Relaxed structures from a DFT study of AlCl3F adsorbed on Al-terminated γ-TiAl(110)

They can include metastable forms and reference structures, such as a clean host or a free molecule. Learned potentials proposed many of the starting structures, and made any amorphous part.

A slab (Al49Cl3FTi36), relaxed in rev-vdW-DF2 with the first 48 atoms held:
89
Lattice="12.1905 0 0 -4.0635 11.2331 0 0 0 27.5" pbc="T T F"
Al 0 1.404 6
Al 4.064 1.404 6
Al 8.127 1.404 6
Al 0 4.212 6
Al 4.064 4.212 6
Al 8.127 4.212 6
Al 0 7.021 6
Al 4.064 7.021 6
Al 8.127 7.021 6
Al 0 9.829 6
Al 4.064 9.829 6
Al 8.127 9.829 6
Ti 2.032 0 7.404
Ti 6.095 0 7.404
Ti 10.159 0 7.404
Ti 2.032 2.808 7.404
Ti 6.095 2.808 7.404
Ti 10.159 2.808 7.404
Ti -2.032 5.617 7.404
Ti 2.032 5.617 7.404
Ti 6.095 5.617 7.404
Ti -2.032 8.425 7.404
Ti 2.032 8.425 7.404
Ti 6.095 8.425 7.404
Al 0 1.404 8.808
Al 4.064 1.404 8.808
Al 8.127 1.404 8.808
Al 0 4.212 8.808
Al 4.064 4.212 8.808
Al 8.127 4.212 8.808
Al 0 7.021 8.808
Al 4.064 7.021 8.808
Al 8.127 7.021 8.808
Al 0 9.829 8.808
Al 4.064 9.829 8.808
Al 8.127 9.829 8.808
Ti 2.032 0 10.212
Ti 6.095 0 10.212
Ti 10.159 0 10.212
Ti 2.032 2.808 10.212
Ti 6.095 2.808 10.212
Ti 10.159 2.808 10.212
Ti -2.032 5.617 10.212
Ti 2.032 5.617 10.212
Ti 6.095 5.617 10.212
Ti -2.032 8.425 10.212
Ti 2.032 8.425 10.212
Ti 6.095 8.425 10.212
Al 0.012 1.401 11.644
Al 4.054 1.397 11.642
Al 0 4.211 11.624
Al 4.066 4.221 11.619
Al 8.124 4.197 11.635
Al 0 7.019 11.621
Al 4.065 7.037 11.639
Al 8.124 7.015 11.623
Al -0.012 9.836 11.641
Al 8.14 9.837 11.645
Al 8.126 1.395 11.651
Al 4.064 9.832 11.654
Ti 2.04 2.82 13.022
Ti 2.041 5.626 13.025
Ti 6.095 5.617 13.03
Ti 10.149 5.603 13.021
Ti -2.034 8.414 13.008
Ti 2.04 0.011 13.138
Ti 6.064 2.799 13.06
Ti 10.18 2.793 13.066
Ti 1.991 8.438 13.074
Ti 6.137 8.434 13.074
Ti 1.996 11.227 13.084
Ti 6.13 11.23 13.085
Al 0.008 4.231 14.336
Al 4.064 4.25 14.334
Al -0.014 6.994 14.334
Al 8.134 6.984 14.341
Al 8.119 1.396 14.389
Al 8.121 4.194 14.353
Al 4.065 7.04 14.353
Al 4.063 9.83 14.388
Al 4.091 1.437 14.527
Al -0.009 1.451 14.508
Al -0.011 9.785 14.516
Al 8.108 9.778 14.501
Al -2.081 11.176 15.945
F -3.443 9.888 16.234
Cl 3.677 1.602 16.788
Cl 0.402 1.408 16.883
Cl -0.593 9.645 16.88

A slab (Al49Cl3FTi36), relaxed in rev-vdW-DF2 with the first 48 atoms held:
89
Lattice="12.1905 0 0 -4.0635 11.2331 0 0 0 27.5" pbc="T T F"
Al 0 1.404 6
Al 4.064 1.404 6
Al 8.127 1.404 6
Al 0 4.212 6
Al 4.064 4.212 6
Al 8.127 4.212 6
Al 0 7.021 6
Al 4.064 7.021 6
Al 8.127 7.021 6
Al 0 9.829 6
Al 4.064 9.829 6
Al 8.127 9.829 6
Ti 2.032 0 7.404
Ti 6.095 0 7.404
Ti 10.159 0 7.404
Ti 2.032 2.808 7.404
Ti 6.095 2.808 7.404
Ti 10.159 2.808 7.404
Ti -2.032 5.617 7.404
Ti 2.032 5.617 7.404
Ti 6.095 5.617 7.404
Ti -2.032 8.425 7.404
Ti 2.032 8.425 7.404
Ti 6.095 8.425 7.404
Al 0 1.404 8.808
Al 4.064 1.404 8.808
Al 8.127 1.404 8.808
Al 0 4.212 8.808
Al 4.064 4.212 8.808
Al 8.127 4.212 8.808
Al 0 7.021 8.808
Al 4.064 7.021 8.808
Al 8.127 7.021 8.808
Al 0 9.829 8.808
Al 4.064 9.829 8.808
Al 8.127 9.829 8.808
Ti 2.032 0 10.212
Ti 6.095 0 10.212
Ti 10.159 0 10.212
Ti 2.032 2.808 10.212
Ti 6.095 2.808 10.212
Ti 10.159 2.808 10.212
Ti -2.032 5.617 10.212
Ti 2.032 5.617 10.212
Ti 6.095 5.617 10.212
Ti -2.032 8.425 10.212
Ti 2.032 8.425 10.212
Ti 6.095 8.425 10.212
Al 0.003 1.409 11.622
Al 4.056 1.404 11.638
Al 0.002 4.223 11.624
Al 4.064 4.214 11.637
Al 8.123 4.192 11.645
Al 0.001 7.026 11.633
Al 4.071 7.035 11.642
Al 8.12 7.007 11.629
Al -0.005 9.829 11.633
Al 8.126 9.821 11.623
Al 8.131 1.396 11.662
Al 4.072 9.843 11.658
Ti 2.018 2.821 13.021
Ti 2.046 5.643 13.038
Ti 10.151 5.603 13.034
Ti -2.054 8.411 13.022
Ti -2.069 11.23 13.014
Ti 6.045 0.006 13.096
Ti 10.246 0.002 13.09
Ti 6.058 2.784 13.085
Ti 10.209 2.795 13.067
Ti 6.088 5.604 13.05
Ti 2.026 8.45 13.064
Ti 6.133 8.436 13.067
Al 0.017 4.249 14.344
Al 3.963 1.393 14.434
Al 8.154 1.394 14.384
Al 4.039 4.214 14.376
Al 8.132 4.186 14.367
Al -0.015 7.028 14.358
Al 4.074 7.04 14.371
Al 8.129 6.99 14.355
Al -0.061 9.82 14.37
Al 4.091 9.849 14.381
Al 0.048 1.434 14.502
Al 8.177 9.806 14.482
F 0.245 1.483 16.399
Cl 8.524 9.732 17.046
Cl 3.17 0.778 17.339
Al 1.057 0.515 17.628
Cl 0.344 1.056 19.521

A slab (Al49Cl3FTi36), relaxed in rev-vdW-DF2 with the first 48 atoms held:
89
Lattice="12.1905 0 0 -4.0635 11.2331 0 0 0 27.5" pbc="T T F"
Al 0 1.404 6
Al 4.064 1.404 6
Al 8.127 1.404 6
Al 0 4.212 6
Al 4.064 4.212 6
Al 8.127 4.212 6
Al 0 7.021 6
Al 4.064 7.021 6
Al 8.127 7.021 6
Al 0 9.829 6
Al 4.064 9.829 6
Al 8.127 9.829 6
Ti 2.032 0 7.404
Ti 6.095 0 7.404
Ti 10.159 0 7.404
Ti 2.032 2.808 7.404
Ti 6.095 2.808 7.404
Ti 10.159 2.808 7.404
Ti -2.032 5.617 7.404
Ti 2.032 5.617 7.404
Ti 6.095 5.617 7.404
Ti -2.032 8.425 7.404
Ti 2.032 8.425 7.404
Ti 6.095 8.425 7.404
Al 0 1.404 8.808
Al 4.064 1.404 8.808
Al 8.127 1.404 8.808
Al 0 4.212 8.808
Al 4.064 4.212 8.808
Al 8.127 4.212 8.808
Al 0 7.021 8.808
Al 4.064 7.021 8.808
Al 8.127 7.021 8.808
Al 0 9.829 8.808
Al 4.064 9.829 8.808
Al 8.127 9.829 8.808
Ti 2.032 0 10.212
Ti 6.095 0 10.212
Ti 10.159 0 10.212
Ti 2.032 2.808 10.212
Ti 6.095 2.808 10.212
Ti 10.159 2.808 10.212
Ti -2.032 5.617 10.212
Ti 2.032 5.617 10.212
Ti 6.095 5.617 10.212
Ti -2.032 8.425 10.212
Ti 2.032 8.425 10.212
Ti 6.095 8.425 10.212
Al 4.071 1.404 11.639
Al 8.126 1.409 11.622
Al -0.003 4.195 11.645
Al 4.064 4.206 11.636
Al 8.131 4.227 11.625
Al 0 7.016 11.635
Al 4.061 7.012 11.628
Al 8.129 7.039 11.64
Al 0.005 9.829 11.633
Al 4.061 9.822 11.623
Al -0.006 1.396 11.662
Al 8.122 9.842 11.658
Ti 6.119 2.82 13.022
Ti -2.025 5.625 13.044
Ti 2.022 5.589 13.044
Ti 6.099 5.635 13.032
Ti 2.041 8.408 13.023
Ti 2.069 11.23 13.015
Ti 2.081 0.005 13.096
Ti 10.073 0.001 13.089
Ti 2.059 2.782 13.085
Ti 10.111 2.798 13.067
Ti -2.013 8.445 13.064
Ti 6.057 8.441 13.065
Al 8.119 4.251 14.347
Al -0.031 1.391 14.385
Al 4.164 1.396 14.43
Al -0.012 4.191 14.372
Al 4.089 4.206 14.368
Al 0.016 7.015 14.369
Al 4.052 6.996 14.351
Al 8.124 7.046 14.364
Al 0.06 9.824 14.373
Al 8.105 9.845 14.38
Al 8.086 1.432 14.503
Al 4.009 9.803 14.48
F 7.897 1.474 16.401
Cl 3.687 9.718 17.039
Cl 4.983 0.763 17.358
Al 7.097 0.502 17.634
Cl 7.828 1.035 19.523

A slab (Al49Cl3FTi36), relaxed in rev-vdW-DF2 with the first 48 atoms held:
89
Lattice="12.1905 0 0 -4.0635 11.2331 0 0 0 27.5" pbc="T T F"
Al 0 1.404 6
Al 4.064 1.404 6
Al 8.127 1.404 6
Al 0 4.212 6
Al 4.064 4.212 6
Al 8.127 4.212 6
Al 0 7.021 6
Al 4.064 7.021 6
Al 8.127 7.021 6
Al 0 9.829 6
Al 4.064 9.829 6
Al 8.127 9.829 6
Ti 2.032 0 7.404
Ti 6.095 0 7.404
Ti 10.159 0 7.404
Ti 2.032 2.808 7.404
Ti 6.095 2.808 7.404
Ti 10.159 2.808 7.404
Ti -2.032 5.617 7.404
Ti 2.032 5.617 7.404
Ti 6.095 5.617 7.404
Ti -2.032 8.425 7.404
Ti 2.032 8.425 7.404
Ti 6.095 8.425 7.404
Al 0 1.404 8.808
Al 4.064 1.404 8.808
Al 8.127 1.404 8.808
Al 0 4.212 8.808
Al 4.064 4.212 8.808
Al 8.127 4.212 8.808
Al 0 7.021 8.808
Al 4.064 7.021 8.808
Al 8.127 7.021 8.808
Al 0 9.829 8.808
Al 4.064 9.829 8.808
Al 8.127 9.829 8.808
Ti 2.032 0 10.212
Ti 6.095 0 10.212
Ti 10.159 0 10.212
Ti 2.032 2.808 10.212
Ti 6.095 2.808 10.212
Ti 10.159 2.808 10.212
Ti -2.032 5.617 10.212
Ti 2.032 5.617 10.212
Ti 6.095 5.617 10.212
Ti -2.032 8.425 10.212
Ti 2.032 8.425 10.212
Ti 6.095 8.425 10.212
Al 4.064 1.399 11.622
Al 8.119 1.404 11.638
Al 4.066 4.22 11.624
Al 8.122 4.213 11.632
Al -0.002 7.001 11.641
Al 4.066 7.029 11.628
Al 8.128 7.026 11.634
Al -0.004 9.814 11.625
Al 4.063 9.834 11.636
Al 8.13 9.846 11.645
Al 0.006 1.412 11.662
Al 0.005 4.199 11.658
Ti 6.06 2.811 13.013
Ti 6.087 5.633 13.022
Ti -2.038 8.416 13.044
Ti 2.028 8.405 13.032
Ti 6.105 8.453 13.044
Ti 2.01 11.22 13.02
Ti 2.081 0.01 13.068
Ti 10.13 0.026 13.085
Ti 2.119 2.806 13.091
Ti 10.108 2.802 13.096
Ti 2.071 5.598 13.067
Ti 10.14 5.596 13.064
Al 0.009 9.789 14.347
Al 0.031 1.417 14.386
Al 8.025 1.412 14.433
Al 0.022 4.195 14.38
Al 8.068 4.218 14.371
Al 0.002 6.995 14.364
Al 4.076 7.044 14.352
Al 8.111 7.026 14.369
Al 4.038 9.834 14.368
Al 8.139 9.851 14.372
Al 4.108 1.375 14.502
Al 4.122 4.236 14.482
F 4.309 1.324 16.399
Cl 4.48 4.307 17.045
Cl 7.242 2.011 17.334
Al 5.13 2.287 17.627
Cl 4.418 1.749 19.521
